Relaxed structures from a DFT study of CHCHC adsorbed on Rh(111) precovered with 4.0 I per nm²

They can include metastable forms and reference structures, such as a clean host or a free molecule. Learned potentials proposed many of the starting structures, and made any amorphous part.

A slab (C3H2I4Rh64), relaxed in rev-vdW-DF2 with the first 32 atoms held:
73
Lattice="10.7803 0 0 -5.3901 9.336 0 0 0 22.5" pbc="T T F"
Rh 0 1.556 6
Rh 2.695 1.556 6
Rh 5.39 1.556 6
Rh 8.085 1.556 6
Rh -1.347 3.89 6
Rh 1.347 3.89 6
Rh 4.043 3.89 6
Rh 6.738 3.89 6
Rh -2.695 6.224 6
Rh 0 6.224 6
Rh 2.695 6.224 6
Rh 5.39 6.224 6
Rh -4.043 8.558 6
Rh -1.348 8.558 6
Rh 1.348 8.558 6
Rh 4.043 8.558 6
Rh 1.347 0.778 8.2
Rh 4.043 0.778 8.2
Rh 6.738 0.778 8.2
Rh 9.433 0.778 8.2
Rh 0 3.112 8.2
Rh 2.695 3.112 8.2
Rh 5.39 3.112 8.2
Rh 8.085 3.112 8.2
Rh -1.347 5.446 8.2
Rh 1.347 5.446 8.2
Rh 4.043 5.446 8.2
Rh 6.738 5.446 8.2
Rh -2.695 7.78 8.2
Rh 0 7.78 8.2
Rh 2.695 7.78 8.2
Rh 5.39 7.78 8.2
Rh 2.695 0.017 10.37
Rh 5.394 0.014 10.366
Rh 8.081 0.009 10.366
Rh -1.354 2.344 10.374
Rh 1.347 2.325 10.367
Rh 4.039 2.325 10.379
Rh 6.731 2.342 10.356
Rh 0 4.665 10.372
Rh 2.693 4.671 10.373
Rh 5.382 4.666 10.38
Rh 8.078 4.676 10.38
Rh -4.026 6.987 10.379
Rh -1.365 7.004 10.366
Rh 1.329 7.007 10.373
Rh 4.039 7.003 10.356
Rh 5.383 9.329 10.386
Rh -0.049 1.562 12.516
Rh 5.413 1.558 12.55
Rh -1.335 3.867 12.538
Rh 1.324 3.89 12.541
Rh 4.053 3.927 12.548
Rh 6.715 3.908 12.546
Rh 0.015 6.226 12.544
Rh 2.69 6.211 12.535
Rh 5.358 6.207 12.528
Rh 8.095 1.576 12.561
Rh -1.291 8.525 12.555
Rh -4.158 8.562 12.6
Rh 1.306 8.56 12.55
Rh 4.02 8.592 12.552
Rh 2.692 1.545 12.721
Rh -2.751 6.246 12.785
C -2.602 9.222 13.771
C -3.798 7.2 14.236
I 2.709 7.75 14.741
C -3.455 8.517 14.679
I 6.74 2.361 14.757
I 2.658 3.301 14.785
I -1.1 5.316 14.794
H 6.283 6.631 14.873
H -3.95 8.999 15.532

A slab (C3H2I4Rh64), relaxed in rev-vdW-DF2 with the first 32 atoms held:
73
Lattice="10.7803 0 0 -5.3901 9.336 0 0 0 22.5" pbc="T T F"
Rh 0 1.556 6
Rh 2.695 1.556 6
Rh 5.39 1.556 6
Rh 8.085 1.556 6
Rh -1.347 3.89 6
Rh 1.347 3.89 6
Rh 4.043 3.89 6
Rh 6.738 3.89 6
Rh -2.695 6.224 6
Rh 0 6.224 6
Rh 2.695 6.224 6
Rh 5.39 6.224 6
Rh -4.043 8.558 6
Rh -1.348 8.558 6
Rh 1.348 8.558 6
Rh 4.043 8.558 6
Rh 1.347 0.778 8.2
Rh 4.043 0.778 8.2
Rh 6.738 0.778 8.2
Rh 9.433 0.778 8.2
Rh 0 3.112 8.2
Rh 2.695 3.112 8.2
Rh 5.39 3.112 8.2
Rh 8.085 3.112 8.2
Rh -1.347 5.446 8.2
Rh 1.347 5.446 8.2
Rh 4.043 5.446 8.2
Rh 6.738 5.446 8.2
Rh -2.695 7.78 8.2
Rh 0 7.78 8.2
Rh 2.695 7.78 8.2
Rh 5.39 7.78 8.2
Rh 0 0.007 10.373
Rh 8.081 0.01 10.358
Rh -1.349 2.34 10.393
Rh 1.336 2.348 10.382
Rh 4.034 2.326 10.373
Rh 6.737 2.334 10.372
Rh -0.019 4.673 10.368
Rh 2.692 4.672 10.369
Rh 5.385 4.673 10.354
Rh 8.078 4.66 10.384
Rh -4.036 7.009 10.396
Rh -1.335 7 10.361
Rh 1.346 7.019 10.358
Rh 4.036 7.013 10.377
Rh -2.697 9.331 10.37
Rh 0.001 9.335 10.383
Rh 2.703 1.559 12.547
Rh 4.023 3.906 12.532
Rh 6.715 3.886 12.544
Rh 2.743 6.229 12.543
Rh 5.365 6.248 12.521
Rh 1.357 8.586 12.545
Rh 5.362 1.524 12.552
Rh -0.032 1.615 12.556
Rh 8.091 1.583 12.555
Rh 1.348 3.879 12.553
Rh -2.799 6.206 12.626
Rh 0.053 6.222 12.588
Rh -4.08 8.544 12.556
Rh -1.35 8.592 12.62
Rh 4.039 8.55 12.563
Rh -1.361 3.91 12.684
C -1.296 7.025 13.748
C -2.119 4.83 14.303
I 1.365 0.787 14.733
I 5.248 3.072 14.748
C -1.977 6.189 14.693
I 8.083 0.018 14.753
I 1.614 5.303 14.795
H 8.07 4.2 14.981
H -2.48 6.597 15.58

A slab (C3H2I4Rh64), relaxed in rev-vdW-DF2 with the first 32 atoms held:
73
Lattice="10.7803 0 0 -5.3901 9.336 0 0 0 22.5" pbc="T T F"
Rh 0 1.556 6
Rh 2.695 1.556 6
Rh 5.39 1.556 6
Rh 8.085 1.556 6
Rh -1.347 3.89 6
Rh 1.347 3.89 6
Rh 4.043 3.89 6
Rh 6.738 3.89 6
Rh -2.695 6.224 6
Rh 0 6.224 6
Rh 2.695 6.224 6
Rh 5.39 6.224 6
Rh -4.043 8.558 6
Rh -1.348 8.558 6
Rh 1.348 8.558 6
Rh 4.043 8.558 6
Rh 1.347 0.778 8.2
Rh 4.043 0.778 8.2
Rh 6.738 0.778 8.2
Rh 9.433 0.778 8.2
Rh 0 3.112 8.2
Rh 2.695 3.112 8.2
Rh 5.39 3.112 8.2
Rh 8.085 3.112 8.2
Rh -1.347 5.446 8.2
Rh 1.347 5.446 8.2
Rh 4.043 5.446 8.2
Rh 6.738 5.446 8.2
Rh -2.695 7.78 8.2
Rh 0 7.78 8.2
Rh 2.695 7.78 8.2
Rh 5.39 7.78 8.2
Rh 2.677 0.004 10.382
Rh 5.394 0.004 10.37
Rh 10.767 0.015 10.368
Rh -1.344 2.344 10.384
Rh 1.342 2.332 10.393
Rh 4.036 2.33 10.373
Rh 6.735 2.324 10.397
Rh -0.001 4.669 10.372
Rh 2.684 4.667 10.358
Rh 5.377 4.668 10.377
Rh 8.079 4.67 10.354
Rh -1.345 7.014 10.373
Rh 1.349 7.002 10.383
Rh 4.027 6.995 10.358
Rh 6.733 7.003 10.369
Rh 2.703 9.326 10.361
Rh -1.356 3.912 12.544
Rh 6.705 3.9 12.521
Rh -2.719 6.233 12.532
Rh 2.676 6.202 12.546
Rh 5.41 6.18 12.543
Rh -1.346 8.55 12.547
Rh 2.628 1.554 12.556
Rh 5.383 1.596 12.556
Rh 8.049 1.655 12.626
Rh 1.328 3.871 12.554
Rh 4.047 3.897 12.563
Rh 0.014 6.264 12.552
Rh 1.318 8.543 12.621
Rh 4.072 8.513 12.587
Rh -4.033 8.563 12.553
Rh -0.024 1.558 12.683
C 2.703 9.28 13.748
C 9.582 1.753 14.303
I 4.044 0.759 14.733
C 8.476 0.952 14.694
I -1.384 5.588 14.748
I 2.678 4.661 14.754
I 5.648 7.62 14.795
H -0.945 2.578 14.981
H 7.874 1.182 15.583

A slab (C3H2I4Rh64), relaxed in rev-vdW-DF2 with the first 32 atoms held:
73
Lattice="10.7803 0 0 -5.3901 9.336 0 0 0 22.5" pbc="T T F"
Rh 0 1.556 6
Rh 2.695 1.556 6
Rh 5.39 1.556 6
Rh 8.085 1.556 6
Rh -1.347 3.89 6
Rh 1.347 3.89 6
Rh 4.043 3.89 6
Rh 6.738 3.89 6
Rh -2.695 6.224 6
Rh 0 6.224 6
Rh 2.695 6.224 6
Rh 5.39 6.224 6
Rh -4.043 8.558 6
Rh -1.348 8.558 6
Rh 1.348 8.558 6
Rh 4.043 8.558 6
Rh 1.347 0.778 8.2
Rh 4.043 0.778 8.2
Rh 6.738 0.778 8.2
Rh 9.433 0.778 8.2
Rh 0 3.112 8.2
Rh 2.695 3.112 8.2
Rh 5.39 3.112 8.2
Rh 8.085 3.112 8.2
Rh -1.347 5.446 8.2
Rh 1.347 5.446 8.2
Rh 4.043 5.446 8.2
Rh 6.738 5.446 8.2
Rh -2.695 7.78 8.2
Rh 0 7.78 8.2
Rh 2.695 7.78 8.2
Rh 5.39 7.78 8.2
Rh 8.067 4.657 10.343
Rh 6.73 7.001 10.342
Rh 2.701 0.004 10.386
Rh 5.381 0.003 10.383
Rh 1.335 2.333 10.373
Rh 4.039 2.337 10.369
Rh 6.738 2.325 10.371
Rh 9.42 2.322 10.364
Rh -0.006 4.674 10.375
Rh 2.698 4.679 10.369
Rh 5.386 4.668 10.386
Rh -1.351 7.014 10.357
Rh 1.342 7.012 10.364
Rh 4.043 7.014 10.396
Rh -5.384 9.33 10.388
Rh 2.686 9.333 10.383
Rh 5.367 1.542 12.548
Rh 2.697 1.57 12.541
Rh -1.353 3.898 12.518
Rh 1.294 3.901 12.528
Rh -2.622 6.147 12.517
Rh -0.009 1.58 12.551
Rh 8.058 1.574 12.582
Rh 4.036 3.933 12.554
Rh 6.738 3.884 12.555
Rh -0.02 6.204 12.572
Rh 2.703 6.244 12.576
Rh 5.356 6.196 12.622
Rh -4.045 8.607 12.638
Rh 1.305 8.565 12.555
Rh 4.035 8.558 12.554
Rh -1.364 8.543 12.652
C 6.815 6.843 13.726
C -2.488 8.652 14.306
I 2.586 3.2 14.733
C -3.534 7.789 14.708
I 9.801 0.609 14.826
I 6.42 2.509 14.803
I 1.295 7.052 14.757
H 3.153 0.124 15.006
H -4.087 7.951 15.642

A slab (C3H2I4Rh64), relaxed in rev-vdW-DF2 with the first 32 atoms held:
73
Lattice="10.7803 0 0 -5.3901 9.336 0 0 0 22.5" pbc="T T F"
Rh 0 1.556 6
Rh 2.695 1.556 6
Rh 5.39 1.556 6
Rh 8.085 1.556 6
Rh -1.347 3.89 6
Rh 1.347 3.89 6
Rh 4.043 3.89 6
Rh 6.738 3.89 6
Rh -2.695 6.224 6
Rh 0 6.224 6
Rh 2.695 6.224 6
Rh 5.39 6.224 6
Rh -4.043 8.558 6
Rh -1.348 8.558 6
Rh 1.348 8.558 6
Rh 4.043 8.558 6
Rh 1.347 0.778 8.2
Rh 4.043 0.778 8.2
Rh 6.738 0.778 8.2
Rh 9.433 0.778 8.2
Rh 0 3.112 8.2
Rh 2.695 3.112 8.2
Rh 5.39 3.112 8.2
Rh 8.085 3.112 8.2
Rh -1.347 5.446 8.2
Rh 1.347 5.446 8.2
Rh 4.043 5.446 8.2
Rh 6.738 5.446 8.2
Rh -2.695 7.78 8.2
Rh 0 7.78 8.2
Rh 2.695 7.78 8.2
Rh 5.39 7.78 8.2
Rh 2.693 0.01 10.361
Rh 5.397 0.013 10.363
Rh 8.081 0.012 10.368
Rh 10.77 0.004 10.403
Rh -1.349 2.343 10.39
Rh 1.345 2.325 10.368
Rh 4.032 2.315 10.386
Rh 6.732 2.341 10.357
Rh -0.005 4.671 10.363
Rh 2.692 4.671 10.37
Rh 5.385 4.67 10.362
Rh 8.08 4.674 10.374
Rh -4.027 6.99 10.373
Rh -1.365 7.006 10.366
Rh 1.329 7.007 10.374
Rh 4.038 7.008 10.355
Rh 5.402 1.564 12.549
Rh -1.35 3.887 12.526
Rh 1.368 3.901 12.527
Rh 4.037 3.908 12.509
Rh 6.706 3.908 12.544
Rh 0.024 6.223 12.547
Rh 2.7 6.189 12.543
Rh 5.352 6.2 12.526
Rh -1.285 8.524 12.548
Rh -0.042 1.573 12.575
Rh 8.089 1.575 12.568
Rh -4.156 8.56 12.595
Rh 1.311 8.561 12.551
Rh 4.016 8.589 12.551
Rh 2.716 1.56 12.761
Rh -2.753 6.246 12.757
C -2.584 9.197 13.776
C -3.808 7.176 14.211
I 2.71 7.725 14.736
C -3.447 8.481 14.668
I 6.692 2.38 14.754
I 1.367 2.613 14.836
I -1.171 5.386 14.794
H 6.276 6.604 14.85
H -3.939 8.948 15.529
